Relaxed surfaces of Sr3Ir2O9 (R-3c)

Miller indices refer to the conventional cell with roughly a = 9.8 Å, c = 13.7 Å. A slab's termination, or an adsorbate's site, needn't be the most stable one. Unless it was free, the lattice is the bulk crystal's, which may come from another functional.

A (01-12) slab (8 Ir, 36 O and 12 Sr atoms), relaxed in r2SCAN:
56
Lattice="7.1718 0 0 0 9.6579 0 0 0 25.9488" pbc="T T F"
O 4.602 5.93 7.742
O 1.016 8.557 7.742
O 2.158 1.571 8.484
O 5.744 3.258 8.484
Sr 2.182 6.462 8.809
Sr 5.768 8.024 8.809
Ir 5.181 4.855 9.121
Ir 1.595 9.631 9.121
O 6.9 5.633 9.304
O 3.315 8.854 9.304
O 6.864 0.646 9.509
O 3.278 4.183 9.509
Sr 4.252 1.666 10.351
Sr 0.666 3.163 10.351
O 4.391 6.344 10.379
O 0.806 8.143 10.379
O 1.759 0.799 11.018
O 5.345 4.03 11.018
O 1.882 5.7 11.27
O 5.468 8.787 11.27
Ir 7.102 0 11.411
Ir 3.516 4.829 11.411
O 6.507 1.644 12.033
O 2.921 3.185 12.033
Sr 6.573 6.432 12.096
Sr 2.987 8.055 12.096
O 3.915 0.735 12.957
O 0.329 4.094 12.957
O 4.167 5.564 12.991
O 0.582 8.923 12.991
Sr 1.508 1.603 13.851
Sr 5.094 3.226 13.851
O 1.575 6.473 13.915
O 5.161 8.014 13.915
Ir 4.566 0 14.537
Ir 0.98 4.829 14.537
O 6.2 0.871 14.678
O 2.614 3.958 14.678
O 6.323 5.628 14.93
O 2.737 8.859 14.93
O 3.691 1.515 15.569
O 0.105 3.314 15.569
Sr 3.831 6.495 15.597
Sr 0.245 7.992 15.597
O 1.219 5.476 16.439
O 4.805 9.011 16.439
O 1.183 0.804 16.644
O 4.769 4.025 16.644
Ir 2.902 0.027 16.827
Ir 6.488 4.802 16.827
Sr 5.902 1.633 17.138
Sr 2.316 3.196 17.138
O 5.925 6.399 17.465
O 2.339 8.088 17.465
O 3.482 1.101 18.206
O 7.068 3.728 18.206

A (01-12) slab (8 Ir, 36 O and 12 Sr atoms, net moment 0.4 μB), relaxed in r2SCAN with the first 20 atoms held:
56
Lattice="7.1718 0 0 0 9.6579 0 0 0 25.0648" pbc="T T F"
O 1.797 0.748 11.159
O 5.382 4.081 11.159
O 1.867 5.664 11.205
O 5.453 8.823 11.205
Ir 7.087 0 11.426
Ir 3.501 4.829 11.426
O 6.534 1.638 12.079
O 2.949 3.191 12.079
Sr 6.552 6.445 12.105
Sr 2.966 8.042 12.105
O 4.009 0.803 12.96
O 0.424 4.026 12.96
O 4.073 5.632 12.989
O 0.487 8.855 12.989
Sr 1.53 1.616 13.844
Sr 5.116 3.213 13.844
O 1.548 6.467 13.869
O 5.134 8.02 13.869
Ir 4.582 0 14.523
Ir 0.996 4.829 14.523
O 4.775 5.792 7.796
O 1.189 8.694 7.796
O 0.367 5.802 7.93
O 3.953 8.685 7.93
Sr 2.554 6.586 8.551
Sr 6.14 7.901 8.551
O 2.24 1.726 8.78
O 5.826 3.103 8.78
Ir 1.629 0.105 9.179
Ir 5.215 4.724 9.179
O 7 5.517 9.214
O 3.414 8.97 9.214
O 6.903 0.696 9.544
O 3.317 4.133 9.544
Sr 4.373 1.638 10.393
Sr 0.788 3.191 10.393
O 4.469 6.284 10.371
O 0.883 8.203 10.371
O 6.251 0.875 14.65
O 2.665 3.954 14.65
O 6.317 5.552 14.951
O 2.731 8.935 14.951
Sr 3.847 6.375 15.373
Sr 0.261 8.112 15.373
O 3.7 1.466 15.612
O 0.114 3.363 15.612
O 1.305 5.543 16.407
O 4.891 8.944 16.407
O 1.201 0.835 16.78
O 4.787 3.994 16.78
Ir 6.542 4.836 16.906
Ir 2.956 9.651 16.906
Sr 6.053 1.59 16.953
Sr 2.467 3.239 16.953
O 6.554 5.357 18.546
O 2.968 9.129 18.546

A (10-14) slab (16 Ir, 72 O and 24 Sr atoms), relaxed in r2SCAN with the first 52 atoms held:
112
Lattice="9.6579 0 0 0 12.0295 0 0 0 30.0296" pbc="T T F"
Ir 4.829 1.544 12.157
Ir 4.829 7.559 12.157
O 8.02 4.63 12.4
Sr 3.213 4.661 12.397
O 1.638 10.645 12.4
Sr 6.445 10.675 12.397
O 0.835 3.341 12.922
O 8.823 9.355 12.922
O 5.577 3.266 12.961
O 4.081 9.281 12.961
O 3.334 2.066 13.447
Sr 8.061 2.066 13.447
Sr 1.597 8.081 13.447
O 6.324 8.081 13.447
O 5.577 0.865 13.932
O 4.081 6.88 13.932
O 0.835 0.791 13.972
O 8.823 6.806 13.972
O 1.638 5.516 14.493
Sr 6.445 5.486 14.496
Sr 3.213 11.5 14.496
O 8.02 11.531 14.493
Ir 4.829 2.587 14.737
Ir 4.829 8.602 14.737
O 4.026 4.232 14.994
O 8.855 4.176 15.036
O 0.803 10.19 15.036
O 5.632 10.246 14.994
Ir 0 5.82 15.293
Ir 0 11.835 15.293
Sr 1.616 2.922 15.533
O 6.467 2.891 15.536
O 3.191 8.906 15.536
Sr 8.042 8.936 15.533
O 8.91 1.527 16.097
O 3.994 1.601 16.058
O 0.748 7.542 16.097
O 5.664 7.616 16.058
O 1.495 0.327 16.583
Sr 6.426 0.327 16.583
Sr 3.232 6.341 16.583
O 8.162 6.341 16.583
O 0.748 5.141 17.068
O 5.664 5.067 17.108
O 3.994 11.081 17.108
O 8.91 11.156 17.068
Sr 8.042 3.746 17.632
O 3.191 3.777 17.629
Sr 1.616 9.761 17.632
O 6.467 9.792 17.629
Ir 0 0.848 17.872
Ir 0 6.863 17.872
O 0.667 4.32 7.689
O 8.991 10.335 7.689
O 7.939 2.749 8.435
O 1.719 8.764 8.435
O 0.796 1.675 8.848
O 8.862 7.69 8.848
Ir 9.62 3.301 8.997
Ir 0.038 9.316 8.997
Sr 8.416 0.319 9.175
Sr 1.242 6.333 9.175
O 8.812 5.028 9.906
O 0.846 11.043 9.906
O 1.481 3.971 10.317
O 8.177 9.986 10.317
Sr 6.634 3.724 10.458
Sr 3.024 9.738 10.458
O 4.078 2.614 10.848
O 5.579 8.629 10.848
O 8.961 2.632 10.886
O 0.697 8.647 10.886
O 6.442 1.201 11.282
O 3.216 7.216 11.282
Sr 1.555 1.339 11.364
Sr 8.103 7.354 11.364
Ir 0.011 4.372 11.612
Ir 9.647 10.386 11.612
O 5.615 5.922 11.726
O 4.043 11.937 11.726
O 8.883 0.023 11.897
O 0.775 6.038 11.897
O 5.604 2.369 18.133
O 4.054 8.384 18.133
O 0.786 2.485 18.304
O 8.872 8.5 18.304
Ir 4.84 4.036 18.418
Ir 4.818 10.051 18.418
Sr 3.274 1.053 18.666
O 8.045 1.191 18.748
Sr 6.384 7.068 18.666
O 1.613 7.206 18.748
O 4.132 5.775 19.143
O 5.526 11.79 19.143
O 8.907 5.793 19.182
O 0.751 11.808 19.182
Sr 1.805 4.684 19.572
Sr 7.853 10.699 19.572
O 6.31 4.437 19.713
O 3.348 10.451 19.713
O 3.983 3.38 20.123
O 5.675 9.394 20.123
Sr 6.071 2.074 20.855
Sr 3.587 8.089 20.855
Ir 4.791 5.106 21.033
Ir 4.867 11.121 21.033
O 4.033 0.718 21.181
O 5.625 6.732 21.181
O 3.11 5.658 21.595
O 6.548 11.673 21.595
O 5.496 4.088 22.341
O 4.162 10.102 22.341

A (11-26) slab (24 Ir, 108 O and 36 Sr atoms), relaxed in r2SCAN with the first 96 atoms held:
168
Lattice="12.0295 0 0 4.2757 14.8223 0 0 0 31.0733" pbc="T T F"
O 1.296 2.234 12.126
O 12.036 4.761 12.14
O 8.197 12.116 12.124
O 6.856 14.616 12.11
O 10.761 7.314 12.155
O 9.561 9.609 12.155
O 9.936 0.495 12.817
O 8.651 2.935 12.833
O 7.311 5.436 12.819
O 5.947 7.942 12.788
O 4.746 10.237 12.788
O 15.501 12.79 12.804
Sr 3.891 2.035 13.147
O 11.962 9.404 13.104
O 2.637 4.505 13.173
Sr 13.356 6.974 13.156
Sr 10.761 11.935 13.156
O 9.486 14.423 13.157
Ir 7.007 3.666 13.255
Ir 13.022 3.666 13.255
Ir 4.225 8.503 13.732
Ir 10.24 8.503 13.732
Sr 0.471 0.234 13.831
Sr 9.905 5.194 13.831
O 8.595 7.664 13.814
Sr 7.341 10.133 13.839
O 6.021 12.568 13.83
O 11.3 2.765 13.882
O 6.486 1.931 14.199
O 5.285 4.226 14.199
O 3.921 6.733 14.167
O 14.61 9.233 14.154
O 13.325 11.673 14.17
O 12.036 14.2 14.183
O 1.671 2.559 14.831
O 12.5 4.854 14.831
O 11.225 7.407 14.847
O 3.035 0.053 14.863
O 9.936 9.935 14.86
O 8.651 12.374 14.876
O 7.686 4.021 15.148
Sr 9.08 1.591 15.199
Sr 6.486 6.552 15.199
O 5.211 9.039 15.2
Sr 3.891 11.474 15.191
O 14.666 13.944 15.216
Ir 7.007 13.105 15.298
Ir 13.022 13.105 15.298
Ir 5.964 3.12 15.776
Ir 11.979 3.12 15.776
O 4.32 2.28 15.857
Sr 3.066 4.75 15.883
O 13.775 7.185 15.873
Sr 12.5 9.673 15.874
O 11.3 12.204 15.926
Sr 9.905 14.633 15.874
O 11.675 1.35 16.211
O 10.334 3.85 16.197
O 9.05 6.29 16.213
O 7.76 8.817 16.226
O 6.486 11.37 16.242
O 5.285 13.665 16.242
O 6.95 2.024 16.89
O 5.66 4.552 16.904
O 4.376 6.991 16.92
O 3.035 9.492 16.906
O 13.701 11.998 16.875
O 12.5 14.294 16.875
Sr 2.21 1.169 17.242
O 12.965 3.656 17.243
Sr 11.644 6.091 17.234
Sr 9.08 11.03 17.242
O 7.686 13.46 17.191
Ir 2.731 7.722 17.341
Ir 8.746 7.722 17.341
O 10.39 8.561 17.259
Ir 5.964 12.559 17.819
Ir 11.979 12.559 17.819
O 9.499 1.802 17.916
Sr 8.225 4.29 17.918
Sr 5.63 9.25 17.918
O 4.32 11.72 17.901
Sr 15.095 14.189 17.926
O 7.024 6.821 17.969
O 10.334 13.289 18.24
O 4.774 0.907 18.256
O 3.485 3.434 18.27
O 2.21 5.987 18.285
O 13.039 8.282 18.285
O 11.675 10.789 18.254
O 10.789 4.109 18.949
O 9.425 6.615 18.918
O 8.225 8.91 18.918
O 6.95 11.464 18.933
O 5.66 13.991 18.947
O 12.13 1.608 18.963
O 14.563 14.039 7.725
O 4.303 0.52 7.98
O 10.13 12.851 8.217
O 5.169 13.654 8.838
O 11.871 1.388 8.958
Sr 12.551 13.106 9.064
Ir 9.588 14.376 9.12
O 6.944 0.383 9.161
Ir 15.577 14.448 9.155
Sr 2.279 0.733 9.515
O 10.11 8.639 9.76
O 7.853 13.407 9.829
Sr 9.125 11.148 9.906
O 4.308 10.112 10.091
O 14.898 12.707 10.126
O 9.573 0.239 10.201
O 5.748 7.464 10.211
O 4.644 0.768 10.719
O 11.635 10.781 10.651
O 12.937 8.354 10.784
O 10.231 13.333 10.839
O 6.916 9.853 10.976
Ir 5.254 8.983 11.141
Ir 11.281 9.008 11.138
Sr 5.49 12.363 11.141
O 16.232 14.702 11.146
Sr 10.879 2.207 11.195
Sr 8.19 7.628 11.257
Ir 8.493 13.884 11.682
Ir 14.483 13.867 11.697
Sr 7.233 0.592 11.799
O 5.956 3.247 11.789
Sr 14.177 10.543 11.813
O 12.814 13.061 11.808
O 3.564 8.074 11.875
Sr 4.825 5.743 12
Sr 14.161 10.482 19.073
O 3.392 8.151 19.199
Sr 7.477 0.81 19.275
O 6.172 3.164 19.265
Sr 4.809 5.682 19.261
O 13.03 12.977 19.285
Ir 10.493 2.34 19.391
Ir 4.503 2.358 19.376
Sr 10.796 8.597 19.817
O 2.754 1.523 19.927
Sr 1.467 3.862 19.932
Ir 7.705 7.216 19.935
Ir 13.731 7.242 19.932
Sr 8.107 14.018 19.878
O 12.07 6.372 20.097
O 8.755 2.892 20.234
O 6.049 7.871 20.289
O 10.066 0.634 20.354
O 7.351 5.443 20.422
O 5.137 1.163 20.873
O 4.088 3.517 20.947
O 13.238 8.761 20.862
O 2.648 6.112 20.982
O 11.133 2.817 21.244
Sr 9.86 5.077 21.167
O 8.875 7.586 21.314
Sr 0.403 0.669 21.557
O 7.766 1.018 21.912
Ir 3.41 1.776 21.918
Ir 9.398 1.848 21.953
Sr 6.435 3.118 22.009
O 2.839 0.014 22.115
O 1.788 2.57 22.235
O 8.856 3.373 22.857
O 10.407 0.881 23.093
O 4.423 2.185 23.348

A (11-20) slab (12 Ir, 54 O and 18 Sr atoms), relaxed in r2SCAN:
84
Lattice="7.1718 0 0 1.3377 10.5201 0 0 0 28.3338" pbc="T T F"
O 1.385 6.16 7.738
O 4.211 9.624 7.738
O 5.714 2.633 7.787
Sr 0.806 0.908 8.029
Sr 3.45 4.357 8.03
Sr 6.384 7.891 8.102
O 3.168 1.799 8.48
O 1.089 3.464 8.477
O 5.969 5.318 8.49
O 6.799 10.468 8.488
O 3.855 7.041 8.633
O 1.741 8.743 8.634
Ir 4.842 1.523 9.223
Ir 6.588 3.742 9.223
Ir 1.949 6.838 9.338
Ir 3.648 8.947 9.338
O 6.728 1.825 9.997
O 4.704 3.439 9.998
O 1.756 0.005 10.171
O 2.503 5.259 10.172
O 7.475 7.048 10.198
O 5.294 8.736 10.197
O 4.325 0.9 10.897
O 7.107 4.364 10.897
O 2.799 7.892 10.874
Sr 2.126 2.628 10.981
Sr 4.96 6.108 11.008
Sr 7.802 9.672 11.008
O 0.677 0.9 12.51
Sr 5.712 2.63 12.507
O 3.572 4.354 12.511
Sr 1.387 6.144 12.533
Sr 4.202 9.631 12.534
O 6.379 7.886 12.698
O 5.342 0.005 13.374
O 3.128 1.812 13.389
O 1.12 3.441 13.389
O 6.079 5.248 13.375
O 3.871 7.026 13.353
O 1.715 8.747 13.352
Ir 1.248 1.546 14.147
Ir 3 3.707 14.148
Ir 5.503 6.806 14.187
Ir 7.255 8.967 14.186
O 7.383 7.072 14.945
O 5.375 8.701 14.945
O 6.788 1.766 14.981
O 4.632 3.487 14.982
O 2.425 5.265 14.96
O 3.162 10.508 14.959
O 2.124 2.626 15.636
Sr 4.304 0.884 15.8
Sr 7.119 4.371 15.8
O 4.931 6.16 15.823
Sr 2.795 7.89 15.827
O 7.826 9.614 15.823
Sr 0.706 0.848 17.326
Sr 3.547 4.412 17.326
O 1.408 6.16 17.437
Sr 6.381 7.888 17.353
O 4.19 9.624 17.437
O 5.716 2.632 17.46
O 3.22 1.788 18.136
O 1.039 3.476 18.136
O 6.011 5.265 18.163
O 6.758 10.519 18.162
O 3.811 7.085 18.337
O 1.787 8.7 18.336
Ir 4.866 1.578 18.996
Ir 6.565 3.686 18.996
Ir 1.925 6.783 19.111
Ir 3.671 9.002 19.111
O 6.772 1.781 19.7
O 4.658 3.483 19.699
O 1.714 0.058 19.844
O 2.545 5.208 19.846
O 7.423 7.06 19.853
O 5.344 8.724 19.856
Sr 2.129 2.631 20.232
Sr 5.061 6.168 20.304
Sr 7.705 9.617 20.303
O 2.797 7.893 20.546
O 4.303 0.9 20.596
O 7.128 4.364 20.596
